Relaxed structures from a DFT study of these cases:
- a 2-atom W cluster on α-cristobalite SiO2(101) with 4.9 NH2 per nm²
- a single W adatom on α-cristobalite SiO2(101) with 4.9 NH2 per nm²
- a 3-atom W cluster on α-cristobalite SiO2(101) with 4.9 NH2 per nm²
- a 4-atom W cluster on α-cristobalite SiO2(101) with 4.9 NH2 per nm²
- a 5-atom W cluster on α-cristobalite SiO2(101) with 4.9 NH2 per nm²
- a 6-atom W cluster on α-cristobalite SiO2(101) with 4.9 NH2 per nm²

They can include metastable forms and reference structures, such as a clean host or a free molecule. Learned potentials proposed many of the starting structures, and made any amorphous part.

A slab (H24N8O56Si32W4), relaxed in PBEsol with the first 40 atoms held:
124
Lattice="12.8567 0 0 -2.0524 12.6918 0 0 0 27.6" pbc="T T F"
H 7.08 2.814 2
H 3.353 5.987 2
H -0.375 9.16 2
H 8.755 12.333 2
H 1.73 0.184 2.474
H 10.859 3.357 2.474
H 7.132 6.53 2.474
H 3.405 9.703 2.474
O 5.86 1.102 3.332
O 2.133 4.275 3.332
O 11.262 7.448 3.332
O 7.535 10.621 3.332
Si 6.589 2.542 3.355
Si 2.862 5.715 3.355
Si -0.866 8.888 3.355
Si 8.264 12.061 3.355
Si 2.254 0.294 3.843
O 9.267 0.518 3.774
Si 11.383 3.467 3.843
O 5.539 3.691 3.774
Si 7.656 6.64 3.843
O 1.812 6.864 3.774
Si 3.929 9.813 3.843
O 10.941 10.037 3.774
O 0 2.816 3.898
O 9.129 5.989 3.898
O 5.402 9.162 3.898
O 1.675 12.335 3.898
Si 5.232 0.017 4.345
O 2.383 1.84 4.29
Si 1.505 3.19 4.345
O 11.512 5.013 4.29
Si 10.634 6.363 4.345
O 7.785 8.186 4.29
Si 6.907 9.536 4.345
O 4.058 11.359 4.29
O 7.806 2.578 4.414
O 4.078 5.75 4.414
O 0.351 8.923 4.414
O 9.48 12.096 4.414
Si 9.108 1.719 4.862
O 10.415 2.674 4.88
Si 5.382 4.89 4.874
O 6.686 5.851 4.881
Si 1.651 8.068 4.857
O 2.961 9.021 4.881
Si 10.782 11.236 4.858
O -0.768 12.193 4.883
O 5.311 0.647 5.834
O 10.686 7.007 5.826
O 6.914 10.156 5.849
O 1.469 3.789 5.862
O 8.904 1.144 6.363
O 5.219 4.341 6.397
O 1.422 7.517 6.36
O 10.585 10.631 6.352
Si 4.661 0.408 7.291
O 9.393 5.238 7.287
Si 10.083 6.702 7.291
Si 6.316 9.892 7.329
O 1.827 11.673 7.276
Si 0.915 3.564 7.376
O 5.553 8.465 7.354
O 0.12 2.152 7.456
O 3.626 1.61 7.593
O 8.963 7.842 7.613
O 5.291 11.072 7.747
O -0.088 4.761 7.818
Si 9.47 1.305 7.881
Si 5.745 4.49 7.935
Si 2.007 7.677 7.866
Si -1.7 10.796 7.863
O 10.926 0.618 8.028
O 3.465 6.983 7.954
O -0.214 10.164 7.999
O 7.239 3.891 8.12
O 9.615 2.853 8.333
O 2.206 9.242 8.299
O -1.586 12.341 8.298
O 5.815 0.424 8.437
O 2.158 3.598 8.421
Si 8.79 4.254 8.441
O 5.819 6.033 8.433
O 11.254 6.845 8.398
Si 4.958 7.408 8.445
O 7.529 9.926 8.418
Si 1.306 10.586 8.364
Si 12.445 1.01 8.49
Si 8.813 8.998 8.732
Si 3.445 2.685 8.812
O 10.153 9.929 8.824
Si 5.084 12.256 8.843
O 8.428 0.546 8.87
O 4.765 3.635 8.915
Si -0.308 5.975 8.888
O 0.998 6.944 8.883
N 8.989 5.036 9.959
N 5.09 8.111 10.001
N 1.491 11.275 9.98
H 1.393 12.317 10.008
N -0.153 1.473 10.111
H 4.6 9.002 10.129
N 3.189 1.824 10.271
H 9.975 5.068 10.278
H 8.827 7.28 10.327
N 8.701 8.312 10.334
H 2.45 11.065 10.32
N -0.713 5.398 10.449
N 4.754 11.552 10.381
H 2.193 1.682 10.5
H 12.167 2.258 10.481
H 8.406 4.688 10.722
H 12.712 0.688 10.789
H 4.88 7.504 10.794
H 7.799 8.5 10.789
H 5.534 11.031 10.789
H -0.036 4.76 10.873
H 3.7 2.111 11.105
H -0.857 6.198 11.103
H 4.418 12.208 11.092
W 10.491 9.351 11.38
W -0.054 10.472 11.438
W -0.705 8.754 12.929
W 11.039 10.993 12.963

A slab (H24N8O56Si32W4), relaxed in rev-vdW-DF2 with the first 40 atoms held:
124
Lattice="12.8567 0 0 -2.0524 12.6918 0 0 0 27.6" pbc="T T F"
H 7.08 2.814 2
H 3.353 5.987 2
H -0.375 9.16 2
H 8.755 12.333 2
H 1.73 0.184 2.474
H 10.859 3.357 2.474
H 7.132 6.53 2.474
H 3.405 9.703 2.474
O 5.86 1.102 3.332
O 2.133 4.275 3.332
O 11.262 7.448 3.332
O 7.535 10.621 3.332
Si 6.589 2.542 3.355
Si 2.862 5.715 3.355
Si -0.866 8.888 3.355
Si 8.264 12.061 3.355
Si 2.254 0.294 3.843
O 9.267 0.518 3.774
Si 11.383 3.467 3.843
O 5.539 3.691 3.774
Si 7.656 6.64 3.843
O 1.812 6.864 3.774
Si 3.929 9.813 3.843
O 10.941 10.037 3.774
O 0 2.816 3.898
O 9.129 5.989 3.898
O 5.402 9.162 3.898
O 1.675 12.335 3.898
Si 5.232 0.017 4.345
O 2.383 1.84 4.29
Si 1.505 3.19 4.345
O 11.512 5.013 4.29
Si 10.634 6.363 4.345
O 7.785 8.186 4.29
Si 6.907 9.536 4.345
O 4.058 11.359 4.29
O 7.806 2.578 4.414
O 4.078 5.75 4.414
O 0.351 8.923 4.414
O 9.48 12.096 4.414
Si 9.105 1.716 4.867
O 10.416 2.673 4.891
Si 5.38 4.888 4.877
O 6.688 5.851 4.892
Si 1.649 8.064 4.863
O 2.962 9.02 4.892
Si 10.781 11.235 4.864
O -0.766 12.193 4.893
O 5.302 0.659 5.836
O 10.686 7.009 5.832
O 6.915 10.167 5.848
O 1.486 3.802 5.859
O 8.883 1.119 6.359
O 5.201 4.313 6.391
O 1.41 7.492 6.359
O 10.577 10.621 6.356
Si 4.659 0.406 7.298
O 9.4 5.227 7.295
Si 10.085 6.699 7.302
O 5.56 8.455 7.343
Si 6.311 9.893 7.326
O 1.846 11.654 7.275
O 0.135 2.129 7.416
Si 0.915 3.556 7.365
O 3.604 1.59 7.625
O 8.958 7.834 7.636
O 5.271 11.063 7.749
O -0.108 4.744 7.796
Si 9.485 1.27 7.867
Si 5.759 4.457 7.919
O 3.482 6.938 7.923
Si 2.021 7.638 7.86
Si -1.689 10.778 7.865
O 10.943 0.568 7.969
O -0.204 10.13 7.988
O 7.249 3.828 8.071
O 9.655 2.824 8.309
O 2.228 9.207 8.29
O -1.554 12.327 8.31
O 5.821 0.432 8.443
O 2.144 3.596 8.433
Si 8.794 4.208 8.423
O 5.864 6.01 8.399
O 11.256 6.833 8.419
Si 4.976 7.373 8.421
O 7.525 9.935 8.422
Si 1.321 10.552 8.352
Si 12.451 0.99 8.458
Si 8.809 9.004 8.746
Si 3.437 2.689 8.833
O 10.156 9.928 8.835
O 8.45 0.522 8.877
O 4.769 3.631 8.917
Si -0.304 5.947 8.89
O 1.014 6.907 8.889
Si 5.086 12.253 8.852
N 8.934 4.963 9.964
N 5.087 8.058 9.992
N 1.494 11.226 9.979
H 1.388 12.259 10.014
N -0.212 1.501 10.076
H 4.567 8.925 10.145
N 3.205 1.865 10.319
H 9.898 4.996 10.327
H 2.45 11.024 10.325
H 12.087 2.29 10.405
N -0.681 5.325 10.443
H 8.775 7.29 10.354
N 8.68 8.321 10.353
N 4.758 11.548 10.393
H 2.227 1.711 10.587
H 8.315 4.612 10.695
H 12.643 0.745 10.779
H 0.008 4.679 10.836
H 4.914 7.429 10.777
H 7.788 8.535 10.814
H 5.532 11.015 10.798
H 3.751 2.149 11.129
H -0.832 6.086 11.13
H 4.428 12.201 11.108
W 10.494 9.315 11.462
W -0.035 10.425 11.51
W -0.696 8.708 13.018
W 11.054 10.976 13.036

A slab (H24N8O56Si32W5), relaxed in r2SCAN+rVV10 with the first 40 atoms held:
125
Lattice="12.8567 0 0 -2.0524 12.6918 0 0 0 27.6" pbc="T T F"
H 7.08 2.814 2
H 3.353 5.987 2
H -0.375 9.16 2
H 8.755 12.333 2
H 1.73 0.184 2.474
H 10.859 3.357 2.474
H 7.132 6.53 2.474
H 3.405 9.703 2.474
O 5.86 1.102 3.332
O 2.133 4.275 3.332
O 11.262 7.448 3.332
O 7.535 10.621 3.332
Si 6.589 2.542 3.355
Si 2.862 5.715 3.355
Si -0.866 8.888 3.355
Si 8.264 12.061 3.355
Si 2.254 0.294 3.843
O 9.267 0.518 3.774
Si 11.383 3.467 3.843
O 5.539 3.691 3.774
Si 7.656 6.64 3.843
O 1.812 6.864 3.774
Si 3.929 9.813 3.843
O 10.941 10.037 3.774
O 0 2.816 3.898
O 9.129 5.989 3.898
O 5.402 9.162 3.898
O 1.675 12.335 3.898
Si 5.232 0.017 4.345
O 2.383 1.84 4.29
Si 1.505 3.19 4.345
O 11.512 5.013 4.29
Si 10.634 6.363 4.345
O 7.785 8.186 4.29
Si 6.907 9.536 4.345
O 4.058 11.359 4.29
O 7.806 2.578 4.414
O 4.078 5.75 4.414
O 0.351 8.923 4.414
O 9.48 12.096 4.414
Si 9.102 1.716 4.849
Si 1.649 8.068 4.838
Si 10.782 11.242 4.839
O 10.406 2.674 4.868
Si 5.381 4.891 4.86
O 6.681 5.852 4.865
O 2.955 9.021 4.868
O -0.772 12.196 4.866
O 5.274 0.634 5.833
O 1.528 3.816 5.836
O 10.608 7 5.841
O 6.936 10.177 5.826
O 8.897 1.1 6.326
O 1.417 7.477 6.317
O 10.605 10.641 6.322
O 5.242 4.308 6.363
Si 4.747 0.354 7.329
O 0.223 2.07 7.294
Si 0.991 3.488 7.324
O 5.757 8.382 7.319
Si 6.409 9.853 7.313
O 9.434 5.24 7.393
Si 10.158 6.682 7.358
O 2.008 11.58 7.374
O 3.677 1.49 7.721
O 3.621 6.952 7.687
O 11.015 0.548 7.843
Si 9.533 1.191 7.811
O -0.073 4.606 7.801
Si 2.136 7.564 7.76
Si -1.609 10.806 7.795
O 5.317 10.952 7.764
Si 5.835 4.416 7.871
O 9.113 7.785 7.937
O -0.14 10.142 7.851
O 7.319 3.789 7.991
O -1.453 12.346 8.245
Si 12.51 0.966 8.333
O 9.668 2.73 8.288
O 11.443 6.736 8.33
Si 5.065 7.318 8.33
O 2.254 9.107 8.253
O 7.649 9.95 8.345
Si 1.365 10.45 8.339
O 5.988 0.437 8.364
O 2.215 3.518 8.376
Si 8.854 4.125 8.415
O 5.943 5.957 8.364
O 8.57 0.383 8.829
Si 3.515 2.666 8.838
Si -0.136 5.882 8.8
O 1.261 6.666 8.764
Si 8.938 9.115 8.838
O 10.232 10.064 8.797
Si 5.165 12.175 8.819
O 4.844 3.596 8.853
N -0.236 1.538 9.938
N 5 7.959 9.912
N 9.146 4.683 9.999
N 1.414 11.02 10.001
H 4.226 8.585 10.11
H 1.031 11.967 10.106
H 11.97 2.259 10.221
H 9.136 5.665 10.233
H 2.39 11.072 10.319
N 4.764 11.492 10.329
N 3.275 2.007 10.382
N -0.368 5.347 10.458
N 8.753 8.751 10.53
H 11.56 4.927 10.579
H 5.253 10.649 10.601
H 12.666 0.827 10.659
H 2.323 1.883 10.698
H 5.03 7.276 10.658
H 8.871 4.134 10.8
H 0.337 4.669 10.75
H 8.357 7.847 10.757
H 8.183 9.44 11.014
H 3.882 2.257 11.145
H 4.656 12.095 11.133
W 0.33 9.712 11.495
W 10.918 8.876 11.588
W -0.371 7.147 11.822
W 1.092 8.341 13.281
W -1.076 8.997 13.777

A slab (H24N8O56Si32W5), relaxed in r2SCAN+rVV10 with the first 40 atoms held:
125
Lattice="12.8567 0 0 -2.0524 12.6918 0 0 0 27.6" pbc="T T F"
H 7.08 2.814 2
H 3.353 5.987 2
H -0.375 9.16 2
H 8.755 12.333 2
H 1.73 0.184 2.474
H 10.859 3.357 2.474
H 7.132 6.53 2.474
H 3.405 9.703 2.474
O 5.86 1.102 3.332
O 2.133 4.275 3.332
O 11.262 7.448 3.332
O 7.535 10.621 3.332
Si 6.589 2.542 3.355
Si 2.862 5.715 3.355
Si -0.866 8.888 3.355
Si 8.264 12.061 3.355
Si 2.254 0.294 3.843
O 9.267 0.518 3.774
Si 11.383 3.467 3.843
O 5.539 3.691 3.774
Si 7.656 6.64 3.843
O 1.812 6.864 3.774
Si 3.929 9.813 3.843
O 10.941 10.037 3.774
O 0 2.816 3.898
O 9.129 5.989 3.898
O 5.402 9.162 3.898
O 1.675 12.335 3.898
Si 5.232 0.017 4.345
O 2.383 1.84 4.29
Si 1.505 3.19 4.345
O 11.512 5.013 4.29
Si 10.634 6.363 4.345
O 7.785 8.186 4.29
Si 6.907 9.536 4.345
O 4.058 11.359 4.29
O 7.806 2.578 4.414
O 4.078 5.75 4.414
O 0.351 8.923 4.414
O 9.48 12.096 4.414
Si 9.106 1.723 4.838
Si 5.375 4.89 4.848
Si 10.778 11.24 4.84
O 10.41 2.675 4.866
O 6.679 5.847 4.865
Si 1.654 8.063 4.861
O 2.953 9.025 4.864
O -0.774 12.192 4.867
O 5.259 0.666 5.823
O 1.546 3.806 5.834
O 10.66 6.983 5.837
O 6.878 10.18 5.833
O 8.917 1.122 6.319
O 5.174 4.282 6.328
O 10.555 10.648 6.322
O 1.525 7.485 6.367
Si 4.734 0.332 7.308
Si 1.01 3.524 7.327
O 9.366 5.244 7.316
Si 10.131 6.664 7.328
Si 6.432 9.851 7.347
O 2.018 11.556 7.291
O 0.314 2.063 7.361
O 5.732 8.399 7.381
O -0.056 4.662 7.723
O -0.116 10.123 7.719
O 11.031 0.614 7.834
Si 9.56 1.274 7.791
O 3.648 1.425 7.786
O 7.29 3.732 7.844
Si 5.808 4.374 7.813
O 9.075 7.793 7.791
Si -1.597 10.744 7.772
Si 2.111 7.596 7.878
O 5.372 10.94 7.919
O 3.6 6.983 8.008
O 9.716 2.813 8.248
O 5.976 0.413 8.338
Si 12.531 0.939 8.331
Si 8.786 4.135 8.343
O 5.934 5.908 8.302
O 7.723 9.925 8.304
Si 1.343 10.506 8.326
O -1.487 12.287 8.26
O 2.247 3.592 8.368
O 11.36 6.705 8.372
Si 5.137 7.314 8.43
O 2.199 9.135 8.373
O 8.554 0.516 8.791
Si 3.49 2.66 8.825
O 4.844 3.552 8.818
Si -0.206 5.839 8.838
Si 8.983 9.061 8.793
O 10.367 9.877 8.794
Si 5.21 12.263 8.828
O 1.126 6.761 8.854
N 1.338 11.203 9.882
N 12.533 1.442 10.001
N 8.905 4.693 9.952
N 5.423 7.904 9.997
H 0.774 12.038 9.99
H 12.182 2.389 10.153
H 8.28 5.436 10.235
H 5.597 8.877 10.221
H 0.621 1.417 10.392
N 3.093 2.02 10.358
N -0.445 5.18 10.384
N 8.727 8.541 10.443
N 4.952 11.871 10.517
H 7.805 8.113 10.559
H 8.912 3.974 10.668
H 11.454 5.027 10.672
H 1.146 10.588 10.663
H 4.497 10.973 10.662
H 3.748 1.371 10.775
H 5.123 7.406 10.821
H 9.435 7.882 10.768
H 4.336 12.562 10.951
H 2.802 2.68 11.067
H 0.115 5.503 11.157
W 11.212 0 11.374
W 6.854 11.908 11.805
W 8.625 10.34 11.851
W 8.902 12.505 13.667
W 7.382 10.797 13.907

A slab (H24N8O56Si32W5, net moment 4 μB), relaxed in r2SCAN+rVV10 with the first 40 atoms held:
125
Lattice="12.8567 0 0 -2.0524 12.6918 0 0 0 27.6" pbc="T T F"
H 7.08 2.814 2
H 3.353 5.987 2
H -0.375 9.16 2
H 8.755 12.333 2
H 1.73 0.184 2.474
H 10.859 3.357 2.474
H 7.132 6.53 2.474
H 3.405 9.703 2.474
O 5.86 1.102 3.332
O 2.133 4.275 3.332
O 11.262 7.448 3.332
O 7.535 10.621 3.332
Si 6.589 2.542 3.355
Si 2.862 5.715 3.355
Si -0.866 8.888 3.355
Si 8.264 12.061 3.355
Si 2.254 0.294 3.843
O 9.267 0.518 3.774
Si 11.383 3.467 3.843
O 5.539 3.691 3.774
Si 7.656 6.64 3.843
O 1.812 6.864 3.774
Si 3.929 9.813 3.843
O 10.941 10.037 3.774
O 0 2.816 3.898
O 9.129 5.989 3.898
O 5.402 9.162 3.898
O 1.675 12.335 3.898
Si 5.232 0.017 4.345
O 2.383 1.84 4.29
Si 1.505 3.19 4.345
O 11.512 5.013 4.29
Si 10.634 6.363 4.345
O 7.785 8.186 4.29
Si 6.907 9.536 4.345
O 4.058 11.359 4.29
O 7.806 2.578 4.414
O 4.078 5.75 4.414
O 0.351 8.923 4.414
O 9.48 12.096 4.414
Si 9.103 1.716 4.842
Si 5.381 4.89 4.836
Si 1.646 8.066 4.843
Si 10.781 11.242 4.84
O 10.406 2.674 4.865
O 6.676 5.857 4.862
O 2.955 9.014 4.868
O -0.772 12.194 4.866
O 5.239 0.646 5.837
O 1.561 3.814 5.837
O 10.66 7.024 5.832
O 6.926 10.118 5.867
O 8.922 1.068 6.307
O 5.231 4.211 6.279
O 1.405 7.476 6.325
O 10.593 10.649 6.327
O 9.502 5.165 7.199
Si 4.815 0.262 7.346
O 0.397 1.96 7.259
Si 1.073 3.423 7.323
Si 10.188 6.619 7.322
O 2.128 11.467 7.318
O 5.713 8.396 7.434
Si 6.458 9.824 7.391
O 11.12 0.509 7.728
Si 9.646 1.166 7.749
Si 5.904 4.349 7.745
O 3.56 6.87 7.713
O -0.072 10.102 7.734
O 7.397 3.738 7.779
O -0.015 4.492 7.841
Si 2.082 7.51 7.787
Si -1.561 10.716 7.778
O 3.688 1.279 7.921
O 9.12 7.663 7.949
O 5.446 10.956 7.923
O 5.983 5.92 8.089
O 9.813 2.721 8.155
Si 8.91 4.054 8.225
O 6.09 0.39 8.318
Si 12.589 0.911 8.301
Si 5.036 7.205 8.287
Si 1.41 10.423 8.326
O -1.456 12.23 8.345
O 2.304 3.467 8.371
O 11.431 6.634 8.357
O 2.22 9.021 8.363
O 7.73 9.822 8.406
O 4.931 3.491 8.683
O 8.742 0.384 8.822
Si 3.601 2.621 8.826
O 1.176 6.647 8.805
O 10.385 9.838 8.779
Si -0.169 5.746 8.854
Si 9.019 8.98 8.886
Si 5.3 12.257 8.899
N 9.141 4.646 9.841
N -0.222 1.612 9.856
H 9.042 5.667 9.949
N 1.434 11.083 9.901
H 12.212 2.528 9.959
N 4.847 7.54 9.971
H 0.844 11.891 10.053
H 10.073 4.4 10.185
H 3.936 7.885 10.26
N -0.531 5.169 10.419
H 5.577 8.091 10.44
N 3.403 2.266 10.525
N 4.991 11.979 10.549
H 12.36 1.037 10.641
N 8.841 8.634 10.592
H 1.339 10.45 10.683
H 3.794 1.367 10.803
H 2.428 2.299 10.818
H 4.06 11.676 10.803
H 0.228 4.765 10.954
H 11.795 5.778 11.031
H 9.75 8.606 11.054
H 8.313 9.376 11.057
H 5.685 11.536 11.135
W 5.723 5.774 11.378
W 7.628 4.262 11.456
W 6.88 2.11 11.845
W 5.048 3.4 11.81
W 7.684 6.959 11.931

A slab (H24N8O56Si32W5, net moment 2 μB), relaxed in r2SCAN+rVV10 with the first 40 atoms held:
125
Lattice="12.8567 0 0 -2.0524 12.6918 0 0 0 27.6" pbc="T T F"
H 7.08 2.814 2
H 3.353 5.987 2
H -0.375 9.16 2
H 8.755 12.333 2
H 1.73 0.184 2.474
H 10.859 3.357 2.474
H 7.132 6.53 2.474
H 3.405 9.703 2.474
O 5.86 1.102 3.332
O 2.133 4.275 3.332
O 11.262 7.448 3.332
O 7.535 10.621 3.332
Si 6.589 2.542 3.355
Si 2.862 5.715 3.355
Si -0.866 8.888 3.355
Si 8.264 12.061 3.355
Si 2.254 0.294 3.843
O 9.267 0.518 3.774
Si 11.383 3.467 3.843
O 5.539 3.691 3.774
Si 7.656 6.64 3.843
O 1.812 6.864 3.774
Si 3.929 9.813 3.843
O 10.941 10.037 3.774
O 0 2.816 3.898
O 9.129 5.989 3.898
O 5.402 9.162 3.898
O 1.675 12.335 3.898
Si 5.232 0.017 4.345
O 2.383 1.84 4.29
Si 1.505 3.19 4.345
O 11.512 5.013 4.29
Si 10.634 6.363 4.345
O 7.785 8.186 4.29
Si 6.907 9.536 4.345
O 4.058 11.359 4.29
O 7.806 2.578 4.414
O 4.078 5.75 4.414
O 0.351 8.923 4.414
O 9.48 12.096 4.414
Si 9.102 1.721 4.845
Si 5.379 4.888 4.843
Si 1.649 8.067 4.844
O 10.408 2.673 4.865
O 6.677 5.851 4.864
O 2.956 9.016 4.865
Si 10.781 11.239 4.855
O -0.774 12.196 4.864
O 5.26 0.662 5.819
O 1.523 3.821 5.833
O 10.68 6.991 5.834
O 6.906 10.15 5.851
O 8.876 1.14 6.329
O 5.205 4.238 6.307
O 1.43 7.481 6.33
O 10.613 10.67 6.358
Si 4.678 0.364 7.289
O 0.133 2.146 7.301
Si 0.913 3.557 7.3
O 9.295 5.308 7.287
Si 10.062 6.733 7.297
O 5.511 8.51 7.344
Si 6.329 9.911 7.342
O 1.928 11.601 7.285
O 3.576 1.496 7.656
O -0.092 4.748 7.709
O 9.023 7.909 7.666
Si 9.476 1.29 7.822
Si 5.78 4.446 7.807
Si 1.979 7.659 7.837
O 5.33 11.092 7.792
O 10.937 0.615 7.891
Si -1.71 10.847 7.878
O 7.26 3.83 7.957
O 3.434 6.969 7.981
O 5.864 6.035 8.086
O -0.231 10.222 8.058
O 9.658 2.85 8.238
Si 8.78 4.196 8.348
Si 4.961 7.346 8.312
O 2.15 9.202 8.262
O -1.603 12.396 8.324
O 5.873 0.476 8.363
Si 12.425 1.059 8.368
O 2.111 3.568 8.392
O 11.222 6.736 8.427
O 7.516 9.852 8.44
Si 1.31 10.589 8.396
Si 3.417 2.69 8.724
O 4.73 3.642 8.749
O 8.482 0.551 8.841
Si -0.303 5.905 8.824
O 0.964 6.909 8.836
Si 8.869 9.035 8.832
O 10.127 10.054 8.851
Si 5.107 12.308 8.855
N 12.556 1.742 9.922
N 1.469 11.319 9.929
N 9.13 4.834 9.959
H 9.267 5.851 9.956
N 5.075 7.777 10.005
H 12.147 2.659 10.068
H 5.883 8.356 10.236
H 10.012 4.431 10.293
H 2.425 11.371 10.281
H 3.502 1.091 10.426
N 3.309 2.093 10.357
N -0.555 5.181 10.356
H 4.252 8.258 10.36
N 8.793 8.298 10.354
N 4.711 11.719 10.404
H 8.073 7.637 10.648
H 12.355 1.156 10.72
H 0.858 10.992 10.665
H 2.399 2.25 10.781
H 0.274 4.763 10.768
H 5.388 11.114 10.852
H 11.89 5.783 11.06
H 4.506 12.489 11.051
H 9.206 8.743 11.158
W 5.537 5.803 11.304
W 4.997 3.321 11.376
W 7.507 4.577 11.457
W 6.876 2.731 12.756
W 5.364 4.511 13.371

A slab (H24N8O56Si32W5), relaxed in r2SCAN+rVV10 with the first 40 atoms held:
125
Lattice="12.8567 0 0 -2.0524 12.6918 0 0 0 27.6" pbc="T T F"
H 7.08 2.814 2
H 3.353 5.987 2
H -0.375 9.16 2
H 8.755 12.333 2
H 1.73 0.184 2.474
H 10.859 3.357 2.474
H 7.132 6.53 2.474
H 3.405 9.703 2.474
O 5.86 1.102 3.332
O 2.133 4.275 3.332
O 11.262 7.448 3.332
O 7.535 10.621 3.332
Si 6.589 2.542 3.355
Si 2.862 5.715 3.355
Si -0.866 8.888 3.355
Si 8.264 12.061 3.355
Si 2.254 0.294 3.843
O 9.267 0.518 3.774
Si 11.383 3.467 3.843
O 5.539 3.691 3.774
Si 7.656 6.64 3.843
O 1.812 6.864 3.774
Si 3.929 9.813 3.843
O 10.941 10.037 3.774
O 0 2.816 3.898
O 9.129 5.989 3.898
O 5.402 9.162 3.898
O 1.675 12.335 3.898
Si 5.232 0.017 4.345
O 2.383 1.84 4.29
Si 1.505 3.19 4.345
O 11.512 5.013 4.29
Si 10.634 6.363 4.345
O 7.785 8.186 4.29
Si 6.907 9.536 4.345
O 4.058 11.359 4.29
O 7.806 2.578 4.414
O 4.078 5.75 4.414
O 0.351 8.923 4.414
O 9.48 12.096 4.414
Si 9.104 1.723 4.837
Si 1.65 8.066 4.849
O 10.41 2.673 4.866
Si 5.377 4.888 4.853
O 6.679 5.846 4.865
O 2.951 9.023 4.865
Si 10.778 11.238 4.853
O -0.774 12.193 4.866
O 5.244 0.653 5.828
O 1.523 3.833 5.826
O 10.713 7.012 5.817
O 6.893 10.157 5.846
O 8.889 1.135 6.32
O 5.204 4.274 6.341
O 1.465 7.475 6.339
O 10.585 10.667 6.352
O 9.431 5.251 7.243
Si 4.738 0.336 7.321
O 0.329 2.052 7.326
Si 0.985 3.523 7.31
Si 10.131 6.709 7.284
O 1.948 11.594 7.341
O 5.598 8.459 7.367
Si 6.386 9.866 7.356
O 11.06 0.606 7.745
O 9.059 7.847 7.663
Si 9.589 1.26 7.768
O 3.671 1.469 7.782
Si 5.859 4.446 7.817
O -0.089 4.633 7.77
Si 2.076 7.584 7.833
Si -1.651 10.757 7.844
O 7.341 3.814 7.853
O 3.548 6.935 7.913
O -0.165 10.129 7.873
O 5.361 11.007 7.875
O 9.742 2.811 8.221
O 5.969 5.994 8.215
O 5.988 0.418 8.33
Si 12.523 0.976 8.344
O 2.23 3.623 8.342
Si 8.854 4.158 8.295
O 2.201 9.126 8.318
O 11.33 6.757 8.373
Si 5.059 7.321 8.389
O 7.641 9.885 8.373
Si 1.34 10.494 8.366
O -1.528 12.293 8.361
O 8.666 0.444 8.798
Si 3.489 2.725 8.77
O 4.842 3.644 8.823
Si -0.252 5.862 8.817
O 1.075 6.787 8.821
Si 8.918 8.992 8.813
O 10.252 9.92 8.847
Si 5.236 12.304 8.84
N 12.529 1.637 9.917
N 9.106 4.827 9.902
H 8.872 5.825 9.978
N 5.258 7.802 10.005
N 1.479 11.114 9.952
H 11.903 2.42 10.073
H 10.109 4.75 10.147
H 0.955 11.952 10.165
N 8.71 8.256 10.328
N 3.309 2.315 10.431
N -0.618 5.198 10.351
H 4.689 8.546 10.383
N 4.984 12.022 10.53
H 7.764 8.021 10.609
H 12.418 0.99 10.687
H 0.032 4.513 10.716
H 5.343 7.039 10.678
H 1.378 10.462 10.717
H 3.677 1.441 10.807
H 4.061 11.669 10.769
H 2.445 2.552 10.902
H 5.692 11.479 11.013
H -0.839 5.848 11.095
H 9.255 8.556 11.121
W 5.343 3.251 11.194
W 6.992 1.603 11.542
W 7.891 3.846 11.481
W 6.189 4.715 12.905
W 6.575 2.574 13.63
